Relaxed structures: P4/nmm SrTiN2(001) on Pnma CuSbS2(001)

3 cells of SrTiN2(001) on 2 of CuSbS2(001), with [100] along [010]; the film is strained by +3.9% and −2.8% in the plane and −0.2% along its normal. The learned potential PET-MAD placed the film on the substrate, for up to three pairs of terminations. DFT then relaxed up to 6 Å on each side of the interface, with the rest of the substrate held and the rest of the film rigid, and the same atoms of each slab alone.

The interface (16 Cu, 36 N, 32 S, 16 Sb, 18 Sr and 18 Ti atoms), relaxed in r2SCAN+rVV10:
136
Lattice="3.7688 0 0 0 12.0849 0 0 0 64" pbc="T T F"
S 0.941 2.344 7.037
S 0.941 8.387 7.037
Cu 0.945 4.447 7.702
Cu 0.945 10.49 7.702
S 2.829 5.472 8.129
S 2.829 11.514 8.129
Sb 2.827 1.809 8.679
Sb 2.827 7.851 8.679
Sb 0.94 4.441 10.661
Sb 0.94 10.484 10.661
S 0.942 0.787 11.122
S 0.942 6.83 11.122
Cu 2.827 1.506 12.187
Cu 2.827 7.549 12.187
S 2.827 3.78 12.274
S 2.827 9.822 12.274
S 2.827 0.758 14.34
S 2.827 6.801 14.34
Cu 2.827 4.528 14.427
Cu 2.827 10.57 14.427
S 0.942 3.773 15.51
S 0.942 9.816 15.51
Sb 0.942 1.37 15.994
Sb 0.942 7.412 15.994
Sb 2.827 4.672 17.827
Sb 2.827 10.715 17.827
S 2.827 2.269 18.311
S 2.827 8.311 18.311
Cu 0.942 1.515 19.395
Cu 0.942 7.557 19.395
S 0.942 5.284 19.481
S 0.942 11.327 19.481
S 0.942 2.263 21.548
S 0.942 8.305 21.548
Cu 0.942 4.536 21.634
Cu 0.942 10.579 21.634
S 2.827 5.29 22.718
S 2.827 11.333 22.718
Sb 2.827 1.651 23.202
Sb 2.827 7.694 23.202
Sb 0.942 4.391 25.035
Sb 0.942 10.434 25.035
S 0.942 0.752 25.519
S 0.942 6.795 25.519
Cu 2.827 1.506 26.602
Cu 2.827 7.549 26.602
S 2.827 3.78 26.689
S 2.827 9.822 26.689
S 2.827 0.758 28.755
Cu 2.827 4.528 28.842
S 2.827 6.801 28.755
Cu 2.827 10.57 28.842
S 0.941 3.797 29.921
S 0.943 9.82 29.866
Sb 0.941 1.424 30.387
Sb 0.943 7.462 30.422
Sb 2.819 10.698 32.227
Sb 2.816 4.857 32.289
Cu 0.931 1.471 33.086
S 2.805 8.448 33.116
S 2.816 2.584 33.241
S 0.932 5.655 33.799
S 0.94 11.448 33.826
Cu 0.913 7.907 34.544
Sr 2.786 1.928 36.34
Sr 2.789 10.088 36.294
Sr 2.793 5.75 36.394
N 0.907 7.997 36.449
N 0.903 3.85 36.644
N 0.898 12.045 36.635
Ti 0.904 7.96 38.303
Ti 0.903 3.894 38.429
Ti 0.902 11.989 38.422
N 0.903 5.957 38.865
N 0.903 9.942 38.885
N 0.903 1.901 38.974
N 2.788 7.948 39.115
N 2.787 3.931 39.215
N 2.787 11.963 39.219
Ti 2.787 1.9 39.71
Ti 2.787 5.942 39.683
Ti 2.787 9.955 39.683
N 2.787 1.905 41.515
N 2.787 5.933 41.515
N 2.787 9.961 41.515
Sr 0.903 3.918 41.619
Sr 0.903 7.946 41.619
Sr 0.903 11.975 41.619
Sr 2.787 1.904 44.11
Sr 2.787 5.932 44.11
Sr 2.787 9.961 44.11
N 0.902 3.919 44.214
N 0.902 7.947 44.214
N 0.902 11.975 44.214
Ti 0.903 3.919 46.041
Ti 0.903 7.947 46.041
Ti 0.903 11.975 46.041
N 0.904 1.905 46.57
N 0.904 5.934 46.57
N 0.904 9.962 46.57
N 2.788 3.92 46.838
N 2.788 7.948 46.838
N 2.788 11.976 46.838
Ti 2.788 1.905 47.367
Ti 2.788 5.933 47.367
Ti 2.788 9.961 47.367
N 2.787 1.905 49.193
N 2.787 5.933 49.193
N 2.787 9.961 49.193
Sr 0.903 3.918 49.298
Sr 0.903 7.946 49.298
Sr 0.903 11.975 49.298
Sr 2.787 1.904 51.788
Sr 2.787 5.932 51.788
Sr 2.787 9.961 51.788
N 0.902 3.919 51.893
N 0.902 7.947 51.893
N 0.902 11.975 51.893
Ti 0.904 3.92 53.718
Ti 0.904 7.948 53.718
Ti 0.904 11.976 53.718
N 0.902 1.907 54.212
N 0.902 5.935 54.212
N 0.902 9.963 54.212
N 2.787 3.921 54.534
N 2.787 7.949 54.534
N 2.787 11.978 54.534
Ti 2.789 1.905 55.029
Ti 2.789 5.933 55.029
Ti 2.789 9.961 55.029
N 2.789 1.901 56.843
N 2.789 5.929 56.843
N 2.789 9.958 56.843
Sr 0.912 3.918 56.99
Sr 0.912 7.946 56.99
Sr 0.912 11.974 56.99

The strained slab of P4/nmm SrTiN2(001) alone (36 N, 18 Sr and 18 Ti atoms), relaxed in r2SCAN+rVV10:
72
Lattice="3.7688 0 0 0 12.0849 0 0 0 33.6" pbc="T T F"
Sr 2.784 1.879 6.542
Sr 2.784 5.907 6.542
Sr 2.784 9.935 6.542
N 0.898 3.893 6.659
N 0.898 7.922 6.659
N 0.898 11.95 6.659
Ti 0.898 3.893 8.467
Ti 0.898 7.921 8.467
Ti 0.898 11.95 8.467
N 0.898 1.879 8.989
N 0.898 5.908 8.989
N 0.898 9.936 8.989
N 2.782 3.893 9.267
N 2.782 7.922 9.267
N 2.782 11.95 9.267
Ti 2.782 1.879 9.791
Ti 2.782 5.907 9.791
Ti 2.782 9.936 9.791
N 2.782 1.879 11.609
N 2.782 5.908 11.609
N 2.782 9.936 11.609
Sr 0.898 3.893 11.713
Sr 0.898 7.921 11.713
Sr 0.898 11.949 11.713
Sr 2.781 1.879 14.204
Sr 2.781 5.907 14.204
Sr 2.781 9.935 14.204
N 0.897 3.893 14.308
N 0.897 7.922 14.308
N 0.897 11.95 14.308
Ti 0.898 3.893 16.135
Ti 0.898 7.922 16.135
Ti 0.898 11.95 16.135
N 0.899 1.88 16.664
N 0.899 5.909 16.664
N 0.899 9.937 16.664
N 2.783 3.894 16.932
N 2.783 7.923 16.932
N 2.783 11.951 16.932
Ti 2.782 1.879 17.461
Ti 2.782 5.908 17.461
Ti 2.782 9.936 17.461
N 2.782 1.879 19.288
N 2.782 5.908 19.288
N 2.782 9.936 19.288
Sr 0.898 3.893 19.392
Sr 0.898 7.921 19.392
Sr 0.898 11.949 19.392
Sr 2.781 1.879 21.883
Sr 2.781 5.907 21.883
Sr 2.781 9.935 21.883
N 0.897 3.893 21.987
N 0.897 7.922 21.987
N 0.897 11.95 21.987
Ti 0.898 3.894 23.812
Ti 0.898 7.923 23.812
Ti 0.898 11.951 23.812
N 0.897 1.881 24.306
N 0.897 5.91 24.306
N 0.897 9.938 24.306
N 2.781 3.896 24.628
N 2.781 7.924 24.628
N 2.781 11.952 24.628
Ti 2.784 1.879 25.124
Ti 2.784 5.908 25.124
Ti 2.784 9.936 25.124
N 2.784 1.876 26.937
N 2.784 5.904 26.937
N 2.784 9.932 26.937
Sr 0.906 3.892 27.084
Sr 0.906 7.921 27.084
Sr 0.906 11.949 27.084

The interface (16 Cu, 36 N, 32 S, 16 Sb, 18 Sr and 18 Ti atoms), relaxed in r2SCAN+rVV10:
136
Lattice="3.7688 0 0 0 12.0849 0 0 0 64" pbc="T T F"
Sb 0.948 4.495 7.05
Sb 0.948 10.537 7.05
S 0.947 0.781 7.429
S 0.947 6.824 7.429
Cu 2.834 1.495 8.497
Cu 2.834 7.538 8.497
S 2.831 3.757 8.627
S 2.831 9.799 8.627
S 2.822 0.765 10.663
S 2.822 6.808 10.663
Cu 2.826 4.528 10.762
Cu 2.826 10.571 10.762
S 0.942 3.773 11.821
S 0.942 9.816 11.821
Sb 0.942 1.37 12.305
Sb 0.942 7.412 12.305
Sb 2.827 4.672 14.138
Sb 2.827 10.715 14.138
S 2.827 2.269 14.622
S 2.827 8.311 14.622
Cu 0.942 1.515 15.706
Cu 0.942 7.557 15.706
S 0.942 5.284 15.792
S 0.942 11.327 15.792
S 0.942 2.263 17.858
Cu 0.942 4.536 17.945
S 0.942 8.305 17.858
Cu 0.942 10.579 17.945
S 2.827 5.29 19.028
S 2.827 11.333 19.028
Sb 2.827 1.651 19.512
Sb 2.827 7.694 19.512
Sb 0.942 4.391 21.345
Sb 0.942 10.434 21.345
S 0.942 0.752 21.83
S 0.942 6.795 21.83
Cu 2.827 1.506 22.913
Cu 2.827 7.549 22.913
S 2.827 3.78 22.999
S 2.827 9.822 22.999
S 2.827 0.758 25.066
S 2.827 6.801 25.066
Cu 2.827 4.528 25.152
Cu 2.827 10.57 25.152
S 0.942 3.773 26.236
S 0.942 9.816 26.236
Sb 0.942 1.37 26.72
Sb 0.942 7.412 26.72
Sb 2.827 4.672 28.553
Sb 2.827 10.715 28.553
S 2.827 2.269 29.037
S 2.827 8.311 29.037
Cu 0.941 7.574 30.128
Cu 0.958 1.507 30.166
S 0.948 5.297 30.186
S 0.921 11.316 30.232
Cu 0.968 4.364 32.245
S 0.842 8.453 32.189
S 0.957 2.156 32.335
Cu 0.785 10.725 32.491
S 2.856 5.138 33.274
Sb 2.706 7.475 33.648
S 2.662 11.405 33.652
Sb 2.627 1.744 34.215
Sr 0.445 4.056 36.064
Sr 0.56 11.354 36.14
N 2.034 1.542 36.309
N 2.293 5.733 36.593
Sr 0.463 7.713 36.562
N 2.335 9.579 36.63
Ti 2.219 1.607 38.194
Ti 2.295 5.636 38.386
Ti 2.313 9.681 38.407
N 2.28 3.592 38.809
N 2.281 11.725 38.829
N 2.297 7.65 38.926
N 0.393 1.613 39.041
N 0.409 5.626 39.155
N 0.417 9.681 39.174
Ti 0.397 3.603 39.616
Ti 0.399 11.709 39.625
Ti 0.41 7.653 39.672
N 0.402 3.627 41.461
N 0.402 7.655 41.461
N 0.402 11.683 41.461
Sr 2.287 1.612 41.565
Sr 2.287 5.64 41.565
Sr 2.287 9.668 41.565
Sr 0.402 3.626 44.056
Sr 0.402 7.654 44.056
Sr 0.402 11.683 44.056
N 2.286 1.612 44.16
N 2.286 5.641 44.16
N 2.286 9.669 44.16
Ti 2.287 1.612 45.986
Ti 2.287 5.641 45.986
Ti 2.287 9.669 45.986
N 2.288 3.627 46.516
N 2.288 7.656 46.516
N 2.288 11.684 46.516
N 0.403 1.613 46.784
N 0.403 5.642 46.784
N 0.403 9.67 46.784
Ti 0.402 3.626 47.312
Ti 0.402 7.655 47.312
Ti 0.402 11.683 47.312
N 0.402 3.627 49.139
N 0.402 7.655 49.139
N 0.402 11.683 49.139
Sr 2.287 1.612 49.243
Sr 2.287 5.64 49.243
Sr 2.287 9.668 49.243
Sr 0.402 3.626 51.734
Sr 0.402 7.654 51.734
Sr 0.402 11.683 51.734
N 2.286 1.612 51.838
N 2.286 5.641 51.838
N 2.286 9.669 51.838
Ti 2.287 1.613 53.664
Ti 2.287 5.642 53.664
Ti 2.287 9.67 53.664
N 2.286 3.629 54.157
N 2.286 7.657 54.157
N 2.286 11.685 54.157
N 0.401 1.615 54.48
N 0.401 5.643 54.48
N 0.401 9.671 54.48
Ti 0.404 3.627 54.975
Ti 0.404 7.655 54.975
Ti 0.404 11.683 54.975
N 0.404 3.623 56.789
N 0.404 7.651 56.789
N 0.404 11.68 56.789
Sr 2.295 1.611 56.936
Sr 2.295 5.64 56.936
Sr 2.295 9.668 56.936
